Crystal record: Mo6Sn2O (P-3m1)

This crystal was derived from Ti6Sn2O (P-3m1; itself a constructed crystal) by replacing Ti by Mo.

How was it computed?
Structure relaxed by r2SCAN in our DFT code. Also run on that structure: the hybrid HSE06 (our DFT code) and LDA (GPAW). Relaxed separately: PBEsol (our DFT code).

Computing times, on virtual CPUs of a shared AMD EPYC server
Method | k-points | One run
r2SCAN (our DFT code) | 7×7×7 | 53 s on 1 CPU
PBEsol (our DFT code) | 7×7×7 | 34 s on 1 CPU
LDA (GPAW) | 7×7×7 | not given
v2-sregTM (VASP) | 7×7×7 | not given
r2SCAN+rVV10 (VASP) | 7×7×7 | not given
HSE06 (our DFT code) | 7×7×7 | 2.4 min on 8 CPUs
PBEsol+DMFT (w2dynamics) | 8×8×8 | not given
One run is the wall time to compute the 9-atom cell from scratch, at fixed geometry with those k-points, plus any analysis of its bands, orbitals and charges, which differs between methods. DMFT's k-points and times are for primitive cells, which can have fewer atoms, and one run covers its bands and all the iterations of its loop.

HSE06 tends to make a metal's bands too wide and its moments too large, so a GGA is often nearer to measurement. The density of states is a broadened average over interpolated bands, and can be 20% or more from the value at the Fermi level itself.

Where are the atoms?
data_Mo6Sn2O
_symmetry_space_group_name_H-M 'P-3m1'
_symmetry_Int_Tables_number 164
_cell_length_a 5.743
_cell_length_b 5.743
_cell_length_c 4.885
_cell_angle_alpha 90
_cell_angle_beta 90
_cell_angle_gamma 120
loop_
_atom_site_label
_atom_site_fract_x
_atom_site_fract_y
_atom_site_fract_z
O1 0 0 0
Mo1 0.1761 0.3522 0.2605
Sn1 0.6667 0.3333 0.2465

What does the calculation predict?
Formation energy (eV/atom): r2SCAN gives −0.011, PBEsol gives −0.052
Volume per atom (Å³): r2SCAN gives 15.51, PBEsol gives 15.19
Bulk modulus (GPa): PBEsol gives 230
Density of states at E_F (states/eV per atom): r2SCAN gives 0.60, HSE06 gives 0.45, PBEsol gives 0.66, LDA gives 0.67
Shear modulus (GPa): PBEsol gives 56
Debye temperature from elasticity (K): PBEsol gives 320
Highest phonon at Γ (cm⁻¹): PBEsol gives 405

It has no band gap in r2SCAN, and the states at the Fermi level are mainly Mo d. It has none in HSE06 either. The machine-learned potential MACE-MPA-0 has no result, as its cell changes shape by over a third as it relaxes. Dynamical mean-field theory (PBEsol+DMFT in w2dynamics; U = 3.7 eV and J = 0.53 eV on Mo d; a static U of 8 eV on O p) describes the paramagnet at 600 K. Such results depend on U and J, and some true Mott insulators stay metals. The paramagnet is a Fermi liquid. It has a mass enhancement of 1.2 and no large unscreened d moment.

What is known of its stability?
At 0 K, PBEsol finds no imaginary vibration at the zone centre.